Relaxed surfaces of Ba5Sn4Sc4RbNa (I4mm)

Miller indices refer to the conventional cell with roughly a = 4.8 Å, c = 49.9 Å. A slab's termination, or an adsorbate's site, needn't be the most stable one. Unless it was free, the lattice is the bulk crystal's, which may come from another functional.

A (001) slab (10 Ba, 2 Na, 2 Rb, 8 Sc and 8 Sn atoms), relaxed in r2SCAN+rVV10 with the first 24 atoms held:
30
Lattice="4.8455 0 0 0 4.8455 0 0 0 62.9978" pbc="T T F"
Sn 0 0 12.765
Ba 2.423 2.423 13.965
Ba 0 0 16.548
Ba 2.423 2.423 19.123
Sn 0 0 20.319
Sc 2.423 0 22.107
Sc 0 2.423 22.107
Sn 2.423 2.423 23.887
Ba 0 0 25.168
Na 2.423 2.423 27.473
Rb 0 0 29.983
Ba 2.423 2.423 33.015
Sn 0 0 34.223
Sc 2.423 0 36.03
Sc 0 2.423 36.03
Sn 2.423 2.423 37.83
Ba 0 0 39.03
Ba 2.423 2.423 41.612
Ba 0 0 44.187
Sn 2.423 2.423 45.384
Sc 2.423 0 47.172
Sc 0 2.423 47.172
Sn 0 0 48.951
Ba 2.423 2.423 50.233
Ba 0 0 7.936
Sn 2.423 2.423 9.161
Sc 2.423 0 10.967
Sc 0 2.423 10.967
Na 0 0 52.508
Rb 2.423 2.423 55.183

A (112) slab (40 Ba, 8 Na, 8 Rb, 32 Sc and 32 Sn atoms), relaxed in r2SCAN+rVV10 with the first 44 atoms held:
120
Lattice="6.8525 0 0 0 50.5953 0 0 0 29.0682" pbc="T T F"
Ba 0 22.274 12.159
Ba 0 47.572 12.159
Ba 3.426 24.833 12.509
Ba 3.426 50.131 12.509
Ba 0 2.087 12.858
Ba 0 27.385 12.858
Sn 3.426 3.272 13.02
Sn 3.426 28.57 13.02
Sn 0 6.807 13.503
Sc 1.713 19.07 13.45
Sc 5.139 19.07 13.45
Sn 0 32.104 13.503
Sc 1.713 44.368 13.45
Sc 5.139 44.368 13.45
Ba 3.426 8.077 13.677
Ba 3.426 33.375 13.677
Na 0 10.36 13.989
Na 0 35.658 13.989
Rb 3.426 12.847 14.329
Rb 3.426 38.145 14.329
Ba 0 15.851 14.739
Ba 0 41.148 14.739
Sn 3.426 17.048 14.903
Sn 3.426 42.345 14.903
Sc 1.713 4.812 14.959
Sc 5.139 4.812 14.959
Sc 1.713 30.109 14.959
Sc 5.139 30.109 14.959
Sn 0 20.622 15.392
Sn 0 45.919 15.392
Ba 3.426 21.81 15.554
Ba 3.426 47.108 15.554
Ba 0 24.369 15.904
Ba 0 49.667 15.904
Ba 3.426 1.623 16.253
Ba 3.426 26.921 16.253
Sn 0 2.808 16.415
Sn 0 28.106 16.415
Sc 1.713 18.606 16.845
Sc 5.139 18.606 16.845
Sc 1.713 43.904 16.845
Sc 5.139 43.904 16.845
Sn 3.426 6.343 16.898
Sn 3.426 31.64 16.898
Ba 0 18.327 7.284
Ba 0 43.624 7.284
Ba 3.426 22.101 8.138
Ba 3.426 47.399 8.138
Sn 3.426 18.42 8.167
Sn 3.426 43.718 8.167
Sc 1.711 5.71 8.48
Sc 5.142 5.71 8.48
Sc 1.711 31.007 8.48
Sc 5.142 31.007 8.48
Sn 0 21.575 8.703
Sn 0 46.873 8.703
Ba 0 25.105 8.943
Ba 0 50.402 8.943
Ba 3.426 2.478 9.482
Ba 3.426 27.775 9.482
Sn 0 3.579 9.581
Sn 0 28.877 9.581
Sn 3.426 7.415 10.146
Sn 3.426 32.713 10.146
Sc 1.714 19.628 10.156
Sc 5.138 19.628 10.156
Sc 1.714 44.926 10.156
Sc 5.138 44.926 10.156
Rb 0 13.696 10.327
Rb 0 38.993 10.327
Ba 0 8.55 10.404
Ba 0 33.848 10.404
Na 3.426 10.831 10.556
Na 3.426 36.128 10.556
Ba 3.426 16.425 11.131
Ba 3.426 41.722 11.131
Sc 1.707 5.263 11.535
Sc 5.145 5.263 11.535
Sn 0 17.566 11.466
Sc 1.707 30.561 11.535
Sc 5.145 30.561 11.535
Sn 0 42.864 11.466
Sn 3.426 21.133 12.041
Sn 3.426 46.431 12.041
Ba 0 7.55 17.136
Ba 0 32.847 17.136
Na 3.426 9.569 17.925
Na 3.426 34.866 17.925
Ba 3.426 15.369 18.069
Ba 3.426 40.667 18.069
Sc 1.731 4.319 18.246
Sc 5.121 4.319 18.246
Rb 0 12.41 18.23
Sc 1.731 29.617 18.246
Sc 5.121 29.617 18.246
Rb 0 37.707 18.23
Sn 0 16.493 18.251
Sn 0 41.791 18.251
Sn 3.426 20.259 18.834
Sn 3.426 45.556 18.834
Ba 0 21.339 18.964
Ba 0 46.637 18.964
Ba 3.426 24.139 19.489
Ba 3.426 49.437 19.489
Sn 3.426 2.404 19.728
Sn 3.426 27.701 19.728
Sc 1.774 18.093 19.981
Sc 5.078 18.093 19.981
Sc 1.774 43.391 19.981
Sc 5.078 43.391 19.981
Sn 0 5.589 20.214
Sn 0 30.886 20.214
Ba 0 1.891 20.311
Ba 0 27.189 20.311
Ba 3.426 5.86 20.993
Na 0 8.606 21.018
Ba 3.426 31.158 20.993
Na 0 33.904 21.018
Rb 3.426 11.607 21.738
Rb 3.426 36.905 21.738

A (103) slab (30 Ba, 6 Na, 6 Rb, 24 Sc and 24 Sn atoms), relaxed in r2SCAN+rVV10 with the first 34 atoms held:
90
Lattice="4.8455 0 0 0 52.1942 0 0 0 30.003" pbc="T T F"
Ba 2.423 16.49 12.604
Ba 0 42.587 12.604
Ba 0 8.279 12.745
Ba 2.423 34.376 12.745
Ba 2.423 1.798 13.389
Sc 0 19.386 13.444
Ba 0 27.895 13.389
Sc 2.423 45.483 13.444
Sn 2.423 21.115 13.945
Sn 0 47.212 13.945
Rb 0 12.904 14.086
Rb 2.423 39.001 14.086
Sc 0 4.664 14.22
Sc 2.423 30.761 14.22
Sn 2.423 6.373 14.715
Sn 0 32.47 14.715
Ba 2.423 24.747 14.998
Ba 0 50.844 14.998
Sn 0 16.975 15.267
Sn 2.423 43.072 15.267
Na 2.423 9.818 15.714
Na 0 35.915 15.714
Sc 2.423 18.711 15.77
Sc 0 44.808 15.77
Sn 0 2.273 16.049
Sn 2.423 28.37 16.049
Sc 2.423 3.989 16.547
Sc 0 30.087 16.547
Ba 0 21.592 16.606
Ba 2.423 47.689 16.606
Ba 2.423 15.14 17.258
Ba 0 41.237 17.258
Ba 0 6.93 17.399
Ba 2.423 33.027 17.399
Ba 2.423 18.519 7.882
Ba 0 44.616 7.882
Ba 2.423 3.605 8.679
Ba 0 29.702 8.679
Rb 0 14.526 9.063
Sc 0 20.99 9.064
Rb 2.423 40.624 9.063
Sc 2.423 47.087 9.064
Sn 2.423 22.423 9.407
Sn 0 48.521 9.407
Sc 0 6.174 9.738
Sc 2.423 32.271 9.738
Ba 2.423 25.92 9.801
Ba 0 52.017 9.801
Sn 2.423 7.594 10.145
Sn 0 33.691 10.145
Na 2.423 10.694 10.181
Na 0 36.791 10.181
Sn 0 18.358 10.554
Sn 2.423 44.455 10.554
Sc 2.423 20.052 11.209
Sc 0 46.149 11.209
Sn 0 3.616 11.327
Sn 2.423 29.713 11.327
Sc 2.423 5.294 11.971
Ba 0 23.028 12.04
Sc 0 31.391 11.971
Ba 2.423 49.126 12.04
Ba 2.423 0.353 18.007
Sc 0 18.05 18.024
Ba 0 26.45 18.007
Sc 2.423 44.147 18.024
Sn 2.423 19.672 18.672
Sn 0 45.769 18.672
Sc 0 3.301 18.802
Sc 2.423 29.398 18.802
Sn 2.423 4.955 19.414
Sn 0 31.052 19.414
Sn 0 15.729 19.843
Sn 2.423 41.826 19.843
Rb 0 11.992 20.033
Rb 2.423 38.089 20.033
Sc 2.423 17.147 20.293
Ba 2.423 23.564 20.28
Sc 0 43.244 20.293
Ba 0 49.661 20.28
Na 2.423 8.181 20.468
Na 0 34.278 20.468
Sn 0 0.989 20.65
Sn 2.423 27.086 20.65
Sc 2.423 2.425 21.037
Sc 0 28.522 21.037
Ba 0 19.72 21.368
Ba 2.423 45.817 21.368
Ba 0 5.038 22.046
Ba 2.423 31.135 22.046

A (113) slab (40 Ba, 8 Na, 8 Rb, 32 Sc and 32 Sn atoms, net moment 0.7 μB), relaxed in r2SCAN+rVV10 with the first 42 atoms held:
120
Lattice="6.8525 0 0 3.4263 51.1721 0 0 0 29.1649" pbc="T T F"
Sn 6.853 17.314 12.26
Ba 6.853 1.834 12.583
Na 3.426 35.944 12.583
Sc 5.139 44.671 12.623
Sc 8.566 44.671 12.623
Sn 3.426 3.006 12.824
Sn 3.426 20.848 12.985
Rb 6.853 38.403 13.087
Ba 6.853 22.023 13.226
Sc 5.139 30.343 13.183
Sc 8.566 30.343 13.183
Sn 6.853 6.501 13.54
Ba 3.426 24.553 13.744
Ba 3.426 41.373 13.696
Ba 3.426 7.756 13.798
Sn 6.853 42.556 13.938
Na 6.853 10.014 14.261
Sc 1.713 18.74 14.301
Sc 5.139 18.74 14.301
Ba 6.853 27.076 14.262
Sn 3.426 28.248 14.502
Sn 3.426 46.09 14.663
Rb 3.426 12.473 14.765
Sc 1.713 4.413 14.861
Sc 5.139 4.413 14.861
Ba 6.853 47.265 14.904
Sn 6.853 31.743 15.219
Ba 6.853 15.443 15.374
Ba 3.426 49.795 15.423
Ba 3.426 32.998 15.476
Sn 3.426 16.626 15.616
Ba 3.426 1.146 15.94
Na 6.853 35.256 15.939
Sc 5.139 43.982 15.98
Sc 8.566 43.982 15.98
Sn 6.853 2.318 16.18
Sn 6.853 20.16 16.341
Rb 3.426 37.715 16.443
Sc 5.139 29.655 16.539
Sc 8.566 29.655 16.539
Ba 3.426 21.335 16.582
Sn 3.426 5.812 16.897
Rb 3.426 14.909 7.501
Ba 6.853 48.427 7.991
Ba 6.853 18.367 8.097
Sn 3.426 47.524 8.144
Ba 3.426 51.109 8.429
Sc 1.707 5.765 8.468
Sc 5.145 5.765 8.468
Ba 3.426 34.091 8.672
Sn 6.853 33.172 8.771
Sn 3.426 18.323 8.982
Na 6.853 36.41 9.132
Ba 3.426 2.459 9.226
Ba 3.426 22.076 9.243
Rb 3.426 39.396 9.19
Sn 6.853 3.561 9.414
Sc 5.06 45.467 9.427
Sc 8.645 45.467 9.427
Sn 6.853 21.505 9.733
Sc 5.188 31.118 10.001
Sc 8.517 31.118 10.001
Sn 3.426 7.352 10.245
Ba 6.853 25.074 10.204
Ba 6.853 42.106 10.385
Sn 3.426 43.21 10.543
Ba 6.853 8.473 10.58
Na 3.426 10.752 10.763
Rb 6.853 13.59 10.835
Ba 3.426 27.745 10.907
Sc 1.698 19.446 11.053
Sc 5.154 19.446 11.053
Sn 6.853 28.87 11.092
Sn 6.853 46.823 11.348
Sc 1.709 5.102 11.474
Sc 5.144 5.102 11.474
Ba 3.426 48.081 11.648
Ba 3.426 16.201 11.903
Sn 3.426 32.513 11.934
Ba 6.853 50.508 11.976
Ba 6.853 33.752 12.246
Ba 6.853 40.582 16.962
Ba 6.853 7.002 17.204
Ba 6.853 23.819 17.218
Sn 3.426 41.787 17.227
Ba 3.426 26.256 17.523
Sc 1.734 18.064 17.661
Sc 5.119 18.064 17.661
Sn 6.853 27.51 17.821
Sc 1.733 3.703 18.113
Sc 5.12 3.703 18.113
Sn 6.853 45.473 18.064
Ba 3.426 46.597 18.252
Sn 3.426 31.099 18.615
Na 3.426 8.636 18.669
Ba 3.426 14.757 18.667
Ba 6.853 32.265 18.758
Sn 6.853 15.877 18.938
Rb 6.853 11.746 18.984
Ba 6.853 49.264 18.964
Sc 5.2 43.211 19.152
Sc 8.505 43.211 19.152
Sn 3.426 1.66 19.445
Na 3.426 34.45 19.353
Sn 3.426 19.593 19.738
Sc 5.06 28.862 19.746
Sc 8.645 28.862 19.746
Ba 6.853 1.079 19.938
Ba 6.853 20.642 19.963
Sn 6.853 4.799 20.181
Rb 6.853 37.241 20.297
Sn 6.853 41.163 20.404
Ba 3.426 40.303 20.559
Sc 1.802 17.356 20.757
Sc 5.051 17.356 20.757
Ba 3.426 23.219 20.754
Na 6.853 7.757 21.029
Sn 3.426 26.802 21.024
Ba 3.426 4.846 21.073
Ba 6.853 25.916 21.195

A (110) slab (40 Ba, 8 Na, 8 Rb, 32 Sc and 32 Sn atoms, net moment 2.3 μB), relaxed in r2SCAN+rVV10 with the first 52 atoms held:
120
Lattice="6.8525 0 0 0 50.1291 0 0 0 29.6051" pbc="T T F"
Ba 0 0 13.089
Ba 3.426 2.575 13.089
Sn 0 3.771 13.089
Sn 3.426 7.338 13.089
Ba 0 8.62 13.089
Na 3.426 10.925 13.089
Rb 0 13.435 13.089
Ba 3.426 16.466 13.089
Sn 0 17.674 13.089
Sn 3.426 21.282 13.089
Ba 0 22.482 13.089
Ba 3.426 25.064 13.089
Ba 0 27.639 13.089
Sn 3.426 28.836 13.089
Sn 0 32.403 13.089
Ba 3.426 33.685 13.089
Na 0 35.99 13.089
Rb 3.426 38.5 13.089
Ba 0 41.531 13.089
Sn 3.426 42.739 13.089
Sn 0 46.346 13.089
Ba 3.426 47.546 13.089
Sc 1.713 5.559 14.803
Sc 5.139 5.559 14.803
Sc 1.713 19.482 14.803
Sc 5.139 19.482 14.803
Sc 1.713 30.623 14.803
Sc 5.139 30.623 14.803
Sc 1.713 44.546 14.803
Sc 5.139 44.546 14.803
Ba 3.426 0 16.516
Ba 0 2.575 16.516
Sn 3.426 3.771 16.516
Sn 0 7.338 16.516
Ba 3.426 8.62 16.516
Na 0 10.925 16.516
Rb 3.426 13.435 16.516
Ba 0 16.466 16.516
Sn 3.426 17.674 16.516
Sn 0 21.282 16.516
Ba 3.426 22.482 16.516
Ba 0 25.064 16.516
Ba 3.426 27.639 16.516
Sn 0 28.836 16.516
Sn 3.426 32.403 16.516
Ba 0 33.685 16.516
Na 3.426 35.99 16.516
Rb 0 38.5 16.516
Ba 3.426 41.531 16.516
Sn 0 42.739 16.516
Sn 3.426 46.346 16.516
Ba 0 47.546 16.516
Sc 1.705 30.617 8.261
Sc 5.147 30.617 8.261
Ba 0 17.728 8.91
Ba 3.426 42.877 8.856
Ba 3.426 7.473 9.045
Ba 0 3.451 9.087
Ba 3.426 21.626 9.151
Rb 0 39.18 9.221
Ba 0 46.72 9.156
Rb 3.426 13.978 9.268
Na 0 10.275 9.432
Ba 3.426 0.025 9.5
Ba 0 24.769 9.517
Sn 0 28.648 9.639
Na 3.426 35.951 9.605
Sn 0 7.11 9.749
Sn 3.426 17.87 9.75
Ba 3.426 27.546 9.696
Sn 3.426 32.527 9.679
Sn 0 42.994 9.731
Sn 3.426 3.786 9.766
Sn 0 21.191 9.769
Ba 0 33.708 9.784
Sn 3.426 46.347 9.78
Sc 1.7 30.599 11.349
Sc 5.152 30.599 11.349
Sc 1.731 5.523 11.486
Sc 5.122 5.523 11.486
Sc 1.715 19.478 11.496
Sc 5.137 19.478 11.496
Sc 1.723 44.567 11.487
Sc 5.13 44.567 11.487
Sc 1.722 30.607 18.115
Sc 5.131 30.607 18.115
Sc 1.701 44.54 18.225
Sc 5.151 44.54 18.225
Sc 1.707 5.551 18.256
Sc 5.146 5.551 18.256
Sc 1.724 19.51 18.255
Sc 5.129 19.51 18.255
Ba 0 8.65 19.818
Ba 3.426 16.45 19.839
Ba 3.426 2.513 19.911
Sn 3.426 7.497 19.921
Sn 0 17.556 19.923
Ba 0 22.574 19.905
Sn 3.426 28.927 19.851
Sn 0 32.19 19.853
Ba 0 41.492 19.888
Sn 3.426 42.65 19.923
Ba 3.426 47.528 19.943
Sn 0 3.629 19.965
Na 3.426 10.929 19.973
Sn 3.426 21.472 19.957
Sn 0 46.444 19.95
Ba 3.426 25.362 20.089
Na 0 35.332 20.18
Ba 0 50.11 20.234
Rb 3.426 38.445 20.403
Ba 0 28.515 20.513
Rb 0 13.649 20.578
Ba 3.426 32.552 20.57
Sc 1.709 5.589 21.339
Sc 5.143 5.589 21.339
Sc 1.712 19.504 21.325
Sc 5.141 19.504 21.325
Sc 1.627 44.467 21.408
Sc 5.225 44.467 21.408

A (101) slab (30 Ba, 6 Na, 6 Rb, 24 Sc and 24 Sn atoms), relaxed in r2SCAN+rVV10 with the first 30 atoms held:
90
Lattice="4.8455 0 0 0 50.3628 0 0 0 29.8359" pbc="T T F"
Ba 2.423 16.157 12.773
Ba 0 41.338 12.773
Sc 0 19.158 13.063
Sc 2.423 44.34 13.063
Sn 2.423 20.95 13.236
Sn 0 46.131 13.236
Ba 2.423 24.715 13.6
Ba 0 49.896 13.6
Sn 0 3.288 13.963
Sn 2.423 28.469 13.963
Sc 2.423 5.067 14.135
Sc 0 30.248 14.135
Ba 0 8.114 14.43
Ba 2.423 33.296 14.43
Rb 0 12.907 14.893
Rb 2.423 38.088 14.893
Sn 0 17.126 15.301
Sn 2.423 42.308 15.301
Sc 2.423 18.925 15.475
Sc 0 44.106 15.475
Ba 0 21.911 15.763
Ba 2.423 47.092 15.763
Ba 2.423 1.864 16.259
Ba 0 27.045 16.259
Sc 0 4.834 16.547
Sc 2.423 30.015 16.547
Sn 2.423 6.605 16.718
Sn 0 31.786 16.718
Na 2.423 10.175 17.063
Na 0 35.357 17.063
Ba 2.423 17.329 7.742
Ba 0 42.51 7.742
Ba 0 0.044 8.364
Sc 0 20.009 8.43
Ba 2.423 25.226 8.364
Sc 2.423 45.19 8.43
Sn 2.423 21.521 8.525
Sn 0 46.703 8.525
Sn 0 3.678 9.206
Sn 2.423 28.859 9.206
Sc 2.423 5.217 9.372
Ba 0 8.098 9.387
Sc 0 30.398 9.372
Ba 2.423 33.28 9.387
Rb 0 13.467 9.564
Rb 2.423 38.648 9.564
Sn 0 17.685 10.389
Sn 2.423 42.867 10.389
Sc 2.423 19.468 10.709
Sc 0 44.649 10.709
Ba 0 22.533 10.98
Ba 2.423 47.714 10.98
Ba 2.423 2.206 11.417
Ba 0 27.387 11.417
Sc 0 5.226 11.746
Sc 2.423 30.407 11.746
Sn 2.423 7.012 11.813
Sn 0 32.193 11.813
Na 2.423 10.513 11.957
Na 0 35.695 11.957
Ba 2.423 15.599 17.581
Ba 0 40.78 17.581
Sc 0 18.696 17.804
Sc 2.423 43.877 17.804
Sn 2.423 20.486 18.146
Sn 0 45.667 18.146
Ba 2.423 24.198 18.635
Ba 0 49.38 18.635
Sn 0 2.754 18.844
Sn 2.423 27.935 18.844
Sc 2.423 4.568 18.863
Sc 0 29.75 18.863
Ba 0 7.707 19.271
Ba 2.423 32.888 19.271
Sn 0 16.716 19.997
Sn 2.423 41.897 19.997
Sc 2.423 18.208 20.125
Sc 0 43.389 20.125
Ba 0 20.963 20.795
Ba 2.423 46.144 20.795
Rb 0 13.025 20.89
Rb 2.423 38.207 20.89
Sc 0 4.554 21.241
Sc 2.423 29.736 21.241
Ba 2.423 1.743 21.349
Ba 0 26.925 21.349
Sn 2.423 6.019 21.402
Sn 0 31.2 21.402
Na 2.423 8.805 22.614
Na 0 33.986 22.614

A (118) slab (40 Ba, 8 Na, 8 Rb, 32 Sc and 32 Sn atoms), relaxed in r2SCAN+rVV10 with the first 38 atoms held:
120
Lattice="6.8525 0 0 0 57.1336 0 0 0 28.9686" pbc="T T F"
Sn 0 18.795 12.232
Sn 3.426 47.362 12.232
Ba 0 26.923 12.771
Ba 3.426 55.49 12.771
Rb 3.426 13.432 13.204
Rb 0 41.999 13.204
Sn 3.426 6.439 13.285
Sn 0 35.005 13.285
Sc 1.713 4.055 13.935
Sc 5.139 4.055 13.935
Ba 0 7.564 13.9
Sc 1.713 32.622 13.935
Sc 5.139 32.622 13.935
Ba 3.426 36.13 13.9
Ba 0 0.615 14.006
Sn 3.426 21.96 13.962
Ba 3.426 29.182 14.006
Sn 0 50.527 13.962
Ba 0 23.013 14.538
Ba 3.426 51.58 14.538
Sn 3.426 1.665 14.58
Sc 1.713 19.559 14.602
Sc 5.139 19.559 14.602
Sn 0 30.232 14.58
Sc 1.713 48.126 14.602
Sc 5.139 48.126 14.602
Ba 0 16.091 14.658
Ba 3.426 44.658 14.658
Na 3.426 9.586 15.006
Na 0 38.153 15.006
Sn 3.426 17.151 15.238
Sn 0 45.718 15.238
Ba 3.426 25.279 15.777
Ba 0 53.846 15.777
Rb 0 11.788 16.21
Rb 3.426 40.355 16.21
Sn 0 4.795 16.292
Sn 3.426 33.362 16.292
Sn 3.426 25.327 8.17
Sn 0 53.894 8.17
Ba 0 26.277 8.338
Ba 3.426 54.843 8.338
Ba 0 19.469 8.711
Sc 1.725 23.014 8.717
Sc 5.128 23.014 8.717
Ba 3.426 48.036 8.711
Sc 1.701 51.581 8.717
Sc 5.151 51.581 8.717
Sn 3.426 20.66 9.307
Sn 0 49.227 9.307
Ba 0 0.094 9.507
Ba 3.426 28.66 9.507
Rb 0 14.699 9.813
Rb 3.426 43.266 9.813
Sn 0 7.997 10.42
Sn 3.426 36.564 10.42
Ba 3.426 8.99 10.707
Ba 0 37.557 10.707
Ba 3.426 2.22 10.998
Sc 1.674 5.702 11.018
Sc 5.179 5.702 11.018
Sn 0 23.707 11.019
Ba 0 30.786 10.998
Sc 1.753 34.269 11.018
Sc 5.1 34.269 11.018
Sn 3.426 52.274 11.019
Sn 0 3.28 11.532
Sn 3.426 31.847 11.532
Ba 3.426 17.798 11.604
Sc 1.659 21.27 11.644
Sc 5.194 21.27 11.644
Ba 3.426 24.769 11.647
Ba 0 46.365 11.604
Sc 1.768 49.837 11.644
Sc 5.085 49.837 11.644
Ba 0 53.336 11.647
Na 0 10.927 11.866
Na 3.426 39.494 11.866
Sc 1.707 2.377 16.934
Sc 5.145 2.377 16.934
Ba 3.426 5.903 16.89
Ba 0 27.414 16.867
Sc 1.719 30.943 16.934
Sc 5.134 30.943 16.934
Ba 0 34.469 16.89
Ba 3.426 55.981 16.867
Sn 0 20.36 17.015
Sn 3.426 48.927 17.015
Sc 1.664 17.921 17.498
Sc 5.188 17.921 17.498
Ba 3.426 21.414 17.546
Sn 3.426 28.52 17.521
Sc 1.762 46.488 17.498
Sc 5.09 46.488 17.498
Ba 0 49.98 17.546
Sn 0 57.086 17.521
Ba 3.426 14.704 17.95
Ba 0 43.271 17.95
Na 0 7.744 18.101
Sn 0 15.603 18.083
Na 3.426 36.311 18.101
Sn 3.426 44.17 18.083
Ba 0 23.548 19.028
Ba 3.426 52.115 19.028
Sn 3.426 3.109 19.325
Sn 0 31.675 19.325
Rb 3.426 9.977 19.554
Rb 0 38.544 19.554
Sc 1.781 0.651 19.775
Sc 5.072 0.651 19.775
Ba 0 4.171 19.818
Sc 1.646 29.218 19.775
Sc 5.207 29.218 19.775
Ba 3.426 32.738 19.818
Ba 3.426 25.957 20.214
Ba 0 54.524 20.214
Sn 0 26.882 20.365
Sn 3.426 55.449 20.365
Na 3.426 6.027 20.83
Na 0 34.593 20.83

A (102) slab (30 Ba, 6 Na, 6 Rb, 24 Sc and 24 Sn atoms, net moment 0.9 μB), relaxed in r2SCAN+rVV10 with the first 44 atoms held:
90
Lattice="4.8455 0 0 0 51.0573 0 0 0 31.4991" pbc="T T F"
Ba 0 26.217 12.449
Sn 0 1.863 12.676
Ba 2.423 14.788 12.707
Sn 2.423 41.502 12.937
Sc 2.423 3.618 13.016
Sc 2.423 29.147 13.016
Sc 0 17.748 13.28
Sc 0 43.277 13.28
Sn 0 30.894 13.354
Ba 0 6.624 13.597
Sn 2.423 19.515 13.621
Ba 2.423 46.222 13.849
Na 0 34.416 14.034
Ba 2.423 23.229 14.339
Rb 0 11.352 14.511
Ba 2.423 0.229 14.828
Sn 2.423 26.932 15.055
Ba 0 39.856 15.086
Sn 0 15.514 15.315
Sc 0 3.159 15.394
Sc 0 28.687 15.394
Sn 2.423 4.906 15.732
Sc 2.423 17.288 15.658
Sc 2.423 42.817 15.658
Ba 2.423 31.693 15.976
Sn 0 44.584 16
Ba 0 20.233 16.228
Na 2.423 8.427 16.413
Ba 0 48.298 16.718
Rb 2.423 36.42 16.889
Ba 0 25.298 17.207
Sn 0 0.944 17.434
Ba 2.423 13.868 17.465
Sn 2.423 40.583 17.694
Sc 2.423 2.699 17.773
Sc 2.423 28.227 17.773
Sc 0 16.828 18.037
Sc 0 42.357 18.037
Sn 0 29.975 18.111
Ba 0 5.705 18.354
Sn 2.423 18.596 18.379
Ba 2.423 45.302 18.606
Na 0 33.496 18.792
Ba 2.423 22.309 19.097
Ba 2.423 16.497 7.792
Sc 0 19.079 8.759
Sn 2.423 20.579 9.007
Ba 2.423 24.298 9.22
Rb 0 12.605 9.306
Ba 2.423 1.56 10.006
Ba 0 41.299 10.231
Sn 2.423 27.876 10.351
Sn 0 16.558 10.471
Sc 0 29.411 10.684
Sc 0 4.252 10.776
Na 2.423 8.846 10.835
Sn 2.423 5.743 11.027
Sc 2.423 18.306 10.961
Ba 2.423 32.296 11.084
Sc 2.423 43.925 11.072
Sn 0 45.422 11.254
Ba 0 48.941 11.413
Ba 0 21.332 11.546
Rb 2.423 37.399 11.725
Ba 2.423 50.264 19.564
Sn 2.423 25.927 19.835
Ba 0 38.849 19.808
Sn 0 14.713 20.033
Sc 0 27.723 20.043
Sc 0 2.209 20.085
Sc 2.423 16.234 20.287
Sc 2.423 41.875 20.338
Sn 2.423 3.91 20.543
Rb 0 11.032 20.58
Ba 2.423 30.794 20.773
Sn 0 43.567 20.846
Ba 0 19.021 21.108
Na 2.423 7.227 21.292
Sn 0 0.072 22.135
Ba 0 47.573 22.083
Ba 0 24.56 22.197
Sn 2.423 39.688 22.322
Sc 2.423 1.539 22.392
Sc 2.423 27.428 22.418
Sc 0 41.153 22.637
Sn 0 28.884 22.716
Rb 2.423 35.926 22.85
Ba 0 4.236 23.157
Ba 2.423 43.811 23.523
Na 0 31.514 24.232
